Relaxed structures from a DFT study of the reaction MoF6* → MoF5* + F* on Mo(110) precovered with 7.1 F per nm²

They can include metastable forms and reference structures, such as a clean host or a free molecule. Learned potentials proposed many of the starting structures, and made any amorphous part.

A slab (F8Mo64), relaxed in rev-vdW-DF2 with the first 32 atoms held:
72
Lattice="10.9074 0 0 -3.6358 10.2836 0 0 0 25" pbc="T T F"
Mo 0 0 6
Mo 2.727 0 6
Mo 5.454 0 6
Mo 8.181 0 6
Mo -0.909 2.571 6
Mo 1.818 2.571 6
Mo 4.545 2.571 6
Mo 7.272 2.571 6
Mo -1.818 5.142 6
Mo 0.909 5.142 6
Mo 3.636 5.142 6
Mo 6.363 5.142 6
Mo -2.727 7.713 6
Mo 0 7.713 6
Mo 2.727 7.713 6
Mo 5.454 7.713 6
Mo 0.909 1.285 8.226
Mo 3.636 1.285 8.226
Mo 6.363 1.285 8.226
Mo 9.089 1.285 8.226
Mo 0 3.856 8.226
Mo 2.727 3.856 8.226
Mo 5.454 3.856 8.226
Mo 8.181 3.856 8.226
Mo -0.909 6.427 8.226
Mo 1.818 6.427 8.226
Mo 4.545 6.427 8.226
Mo 7.272 6.427 8.226
Mo -1.818 8.998 8.226
Mo 0.909 8.998 8.226
Mo 3.636 8.998 8.226
Mo 6.363 8.998 8.226
Mo 2.73 0.012 10.415
Mo 8.177 0.001 10.439
Mo 4.564 2.565 10.449
Mo 7.266 2.561 10.446
Mo 0.918 5.123 10.428
Mo 6.352 5.132 10.428
Mo 5.44 7.705 10.445
Mo 1.823 2.562 10.462
Mo 9.992 2.56 10.5
Mo 3.638 5.14 10.456
Mo 9.093 5.124 10.495
Mo -2.71 7.701 10.503
Mo 0.003 7.699 10.489
Mo 2.746 7.703 10.499
Mo -3.63 10.271 10.482
Mo 1.847 10.269 10.504
Mo 1.093 1.172 12.628
Mo 3.643 1.287 12.606
Mo 6.349 1.285 12.639
Mo 9.093 1.364 12.606
Mo 5.474 3.835 12.581
Mo 2.718 3.869 12.598
Mo 8.125 3.877 12.635
Mo 1.839 6.348 12.637
Mo 7.208 6.454 12.625
Mo 0.818 9.065 12.562
Mo 6.298 9.086 12.599
Mo 0.126 3.861 12.658
Mo -0.718 6.283 12.695
Mo 4.678 6.385 12.678
Mo -1.719 8.969 12.674
Mo 3.8 9.021 12.773
F 1.935 8.001 14.02
F 7.502 8.139 14.05
F 10.409 0.517 14.071
F 9.486 3.035 14.068
F 8.475 5.55 14.069
F -0.821 7.789 14.212
F 6.956 0.126 14.308
F 4.412 7.594 14.334
